Relaxed structures from a DFT study of atomic I adsorbed on Al/Sc-terminated Al3Sc(111) precovered with 12.1 N per nm²

They can include metastable forms and reference structures, such as a clean host or a free molecule. Learned potentials proposed many of the starting structures, and made any amorphous part.

A slab (Al48IN14Sc16), relaxed in rev-vdW-DF2 with the first 32 atoms held:
79
Lattice="11.5808 0 0 -5.7904 10.0292 0 0 0 25" pbc="T T F"
Sc 0 0 6
Al 2.895 0 6
Sc 5.79 0 6
Al 8.686 0 6
Al -1.448 2.507 6
Al 1.448 2.507 6
Al 4.343 2.507 6
Al 7.238 2.507 6
Sc -2.895 5.015 6
Al 0 5.015 6
Sc 2.895 5.015 6
Al 5.79 5.015 6
Al -4.343 7.522 6
Al -1.448 7.522 6
Al 1.448 7.522 6
Al 4.343 7.522 6
Al 1.448 0.836 8.364
Al 4.343 0.836 8.364
Al 7.238 0.836 8.364
Al 10.133 0.836 8.364
Sc 0 3.343 8.364
Al 2.895 3.343 8.364
Sc 5.79 3.343 8.364
Al 8.686 3.343 8.364
Al -1.448 5.85 8.364
Al 1.448 5.85 8.364
Al 4.343 5.85 8.364
Al 7.238 5.85 8.364
Sc -2.895 8.358 8.364
Al 0 8.358 8.364
Sc 2.895 8.358 8.364
Al 5.79 8.358 8.364
Al 1.46 4.186 10.624
Al 7.296 4.156 10.613
Al -4.355 9.141 10.571
Al 1.401 9.174 10.639
Al 5.644 1.622 10.732
Al -0.148 1.732 10.662
Sc 5.856 6.609 10.71
Al -2.787 6.676 10.705
Al 2.975 6.663 10.687
Sc 2.751 1.59 10.833
Al -1.433 9.215 10.804
Al 4.316 9.201 10.873
Sc 8.522 1.629 10.979
Al 4.335 4.074 11
Al -1.416 4.175 10.98
Sc 0.087 6.697 11.201
N -2.486 6.915 12.621
N 4.445 9.238 12.822
N 4.317 4.052 12.946
N 6.105 6.567 12.935
Al -4.112 7.809 12.885
Sc 0.441 0.251 12.961
N -1.349 4.311 12.976
Al 4.445 7.438 13.021
Al -1.416 2.517 13.214
Sc 2.537 5 13.221
Sc 8.269 5.055 13.223
N 8.462 1.759 13.285
Al 4.217 2.278 13.29
Sc 0.504 9.873 13.34
Al -2.547 9.783 13.384
N 2.51 1.477 13.466
N 0.452 6.796 13.553
Al -1.258 7.616 13.825
Al 9.205 0.183 14.005
Al 5.406 5.153 13.95
Al 6.989 2.533 14.146
Al -0.148 5.081 14.143
N 5.54 1.47 14.18
N 3.544 6.482 14.291
N -0.408 1.488 14.362
Al 1.201 2.394 14.45
Al 2.005 7.49 14.434
N 6.902 4.278 14.507
N 1.308 4.143 14.605
N 2.007 9.253 14.612
I -1.83 6.072 16.083

A slab (Al48IN14Sc16), relaxed in rev-vdW-DF2 with the first 32 atoms held:
79
Lattice="11.5808 0 0 -5.7904 10.0292 0 0 0 25" pbc="T T F"
Sc 0 0 6
Al 2.895 0 6
Sc 5.79 0 6
Al 8.686 0 6
Al -1.448 2.507 6
Al 1.448 2.507 6
Al 4.343 2.507 6
Al 7.238 2.507 6
Sc -2.895 5.015 6
Al 0 5.015 6
Sc 2.895 5.015 6
Al 5.79 5.015 6
Al -4.343 7.522 6
Al -1.448 7.522 6
Al 1.448 7.522 6
Al 4.343 7.522 6
Al 1.448 0.836 8.364
Al 4.343 0.836 8.364
Al 7.238 0.836 8.364
Al 10.133 0.836 8.364
Sc 0 3.343 8.364
Al 2.895 3.343 8.364
Sc 5.79 3.343 8.364
Al 8.686 3.343 8.364
Al -1.448 5.85 8.364
Al 1.448 5.85 8.364
Al 4.343 5.85 8.364
Al 7.238 5.85 8.364
Sc -2.895 8.358 8.364
Al 0 8.358 8.364
Sc 2.895 8.358 8.364
Al 5.79 8.358 8.364
Al -1.424 4.067 10.623
Al 1.397 4.2 10.606
Al 4.374 4.236 10.628
Al -2.948 6.747 10.639
Al 5.837 1.639 10.679
Al 4.354 9.228 10.651
Al 0.023 1.698 10.77
Al 7.313 4.141 10.774
Sc 5.772 6.723 10.759
Al 1.355 9.138 10.775
Al -1.478 9.291 10.833
Sc 2.955 1.829 10.864
Sc -0.167 6.646 10.857
Al -4.349 9.339 10.93
Al 2.797 6.686 10.994
Sc 8.722 1.592 11.242
N 7.394 3.973 12.721
N 2.754 6.531 12.888
N 5.846 6.655 12.868
N -4.249 9.255 12.897
Al 5.763 4.803 12.986
Sc -2.473 5.126 12.997
Sc 2.706 4.448 13.213
Al -4.13 7.448 13.152
Al 3.004 0.231 13.317
N -0.383 6.434 13.325
Al 1.222 7.421 13.293
Al -1.592 7.864 13.34
Sc 5.804 0.331 13.39
Sc 5.461 9.864 13.497
N 3.066 2.057 13.646
N 8.889 1.306 13.667
Al 7.571 2.607 13.931
Al 4.29 6.827 13.918
N 1.129 8.944 14.232
N 4.492 4.697 14.299
Al -1.3 2.333 14.379
Al -0.166 4.959 14.446
Al 2.789 9.587 14.355
N 6.04 1.975 14.546
N -1.752 4.058 14.547
N 4.253 8.563 14.502
N 0.141 1.366 14.716
N 1.384 4.198 14.691
Al 4.492 2.867 14.75
Al 1.595 2.401 14.862
I 3.234 2.217 17.05

A slab (Al48IN14Sc16), relaxed in rev-vdW-DF2 with the first 32 atoms held:
79
Lattice="11.5808 0 0 -5.7904 10.0292 0 0 0 25" pbc="T T F"
Sc 0 0 6
Al 2.895 0 6
Sc 5.79 0 6
Al 8.686 0 6
Al -1.448 2.507 6
Al 1.448 2.507 6
Al 4.343 2.507 6
Al 7.238 2.507 6
Sc -2.895 5.015 6
Al 0 5.015 6
Sc 2.895 5.015 6
Al 5.79 5.015 6
Al -4.343 7.522 6
Al -1.448 7.522 6
Al 1.448 7.522 6
Al 4.343 7.522 6
Al 1.448 0.836 8.364
Al 4.343 0.836 8.364
Al 7.238 0.836 8.364
Al 10.133 0.836 8.364
Sc 0 3.343 8.364
Al 2.895 3.343 8.364
Sc 5.79 3.343 8.364
Al 8.686 3.343 8.364
Al -1.448 5.85 8.364
Al 1.448 5.85 8.364
Al 4.343 5.85 8.364
Al 7.238 5.85 8.364
Sc -2.895 8.358 8.364
Al 0 8.358 8.364
Sc 2.895 8.358 8.364
Al 5.79 8.358 8.364
Al -4.36 9.17 10.544
Al -0.124 1.765 10.642
Al 1.392 4.248 10.627
Al 7.305 4.127 10.685
Sc 5.871 6.571 10.727
Al -2.775 6.704 10.739
Al 2.964 6.681 10.721
Al 1.387 9.184 10.659
Al -1.478 9.288 10.686
Sc 2.719 1.698 10.844
Al 4.253 4.129 10.77
Sc 8.606 1.614 10.88
Al 4.345 9.163 10.87
Al 5.655 1.651 11.028
Al -1.449 4.224 11.004
Sc 0.072 6.73 11.309
N -2.415 7.049 12.654
N 4.503 9.219 12.813
Sc 0.448 0.29 12.912
Al -4.094 7.889 12.861
N 5.603 1.712 12.988
N -1.415 4.337 12.999
N 6.181 6.559 13.007
Al 4.514 7.425 13.003
N 8.538 1.646 13.14
Al -1.415 2.529 13.178
Sc 2.529 4.972 13.159
Al 4.099 2.716 13.275
Sc 8.214 5.218 13.308
Al -2.525 9.951 13.321
N 2.527 1.62 13.397
Al 7.06 2.677 13.454
Sc 0.548 9.843 13.502
N 0.496 6.759 13.616
Al 9.295 0.174 14.016
Al 5.299 5.134 13.977
Al -1.202 7.547 13.971
Al -0.145 5.048 14.136
N 3.619 6.392 14.232
N -0.417 1.495 14.344
N -1.192 9.283 14.32
Al 1.19 2.408 14.441
N 6.821 4.188 14.379
Al 2.083 7.442 14.454
N 1.322 4.151 14.6
N 2.146 9.205 14.68
I -1.918 5.955 16.09

A slab (Al48N14Sc16), relaxed in rev-vdW-DF2 with the first 32 atoms held:
78
Lattice="11.5808 0 0 -5.7904 10.0292 0 0 0 25" pbc="T T F"
Sc 0 0 6
Al 2.895 0 6
Sc 5.79 0 6
Al 8.686 0 6
Al -1.448 2.507 6
Al 1.448 2.507 6
Al 4.343 2.507 6
Al 7.238 2.507 6
Sc -2.895 5.015 6
Al 0 5.015 6
Sc 2.895 5.015 6
Al 5.79 5.015 6
Al -4.343 7.522 6
Al -1.448 7.522 6
Al 1.448 7.522 6
Al 4.343 7.522 6
Al 1.448 0.836 8.364
Al 4.343 0.836 8.364
Al 7.238 0.836 8.364
Al 10.133 0.836 8.364
Sc 0 3.343 8.364
Al 2.895 3.343 8.364
Sc 5.79 3.343 8.364
Al 8.686 3.343 8.364
Al -1.448 5.85 8.364
Al 1.448 5.85 8.364
Al 4.343 5.85 8.364
Al 7.238 5.85 8.364
Sc -2.895 8.358 8.364
Al 0 8.358 8.364
Sc 2.895 8.358 8.364
Al 5.79 8.358 8.364
Al -0.091 1.71 10.632
Al -2.864 6.645 10.634
Al -4.357 9.134 10.56
Al 1.473 4.197 10.667
Al 7.288 4.177 10.651
Sc 5.812 6.613 10.744
Al 1.353 9.101 10.673
Sc 2.775 1.589 10.799
Al 5.643 1.6 10.757
Al -1.432 4.151 10.756
Al 2.889 6.658 10.753
Al -1.449 9.204 10.848
Sc 8.553 1.63 10.946
Al 4.304 9.176 10.915
Al 4.296 4.081 11.075
Sc -0.162 6.608 11.653
N -2.345 6.952 12.502
N -1.014 4.427 12.747
Al -4.037 7.779 12.834
N 4.511 9.251 12.837
Sc 0.52 0.26 12.965
Al -1.196 2.596 13.003
N 4.338 4.087 13.05
N 6.115 6.618 12.977
N 8.657 1.885 13.116
Sc 8.615 5.045 13.23
Al 4.483 7.473 13.2
Al 4.215 2.286 13.305
Sc 2.581 5.09 13.424
Sc 0.438 9.725 13.395
Al -2.532 9.745 13.508
N 2.534 1.461 13.594
Al 5.716 5.024 13.789
N 0.432 6.97 13.763
Al 9.328 0.336 13.963
N 5.657 1.491 13.999
Al 7.15 2.49 13.986
Al -1.438 7.452 14.186
N -0.405 1.526 14.314
Al -0.173 5.18 14.309
N 7.177 4.222 14.418
N 3.454 6.63 14.412
Al 1.203 2.422 14.521
Al 2.008 7.679 14.553
N 2.078 9.459 14.594
N 1.278 4.179 14.725
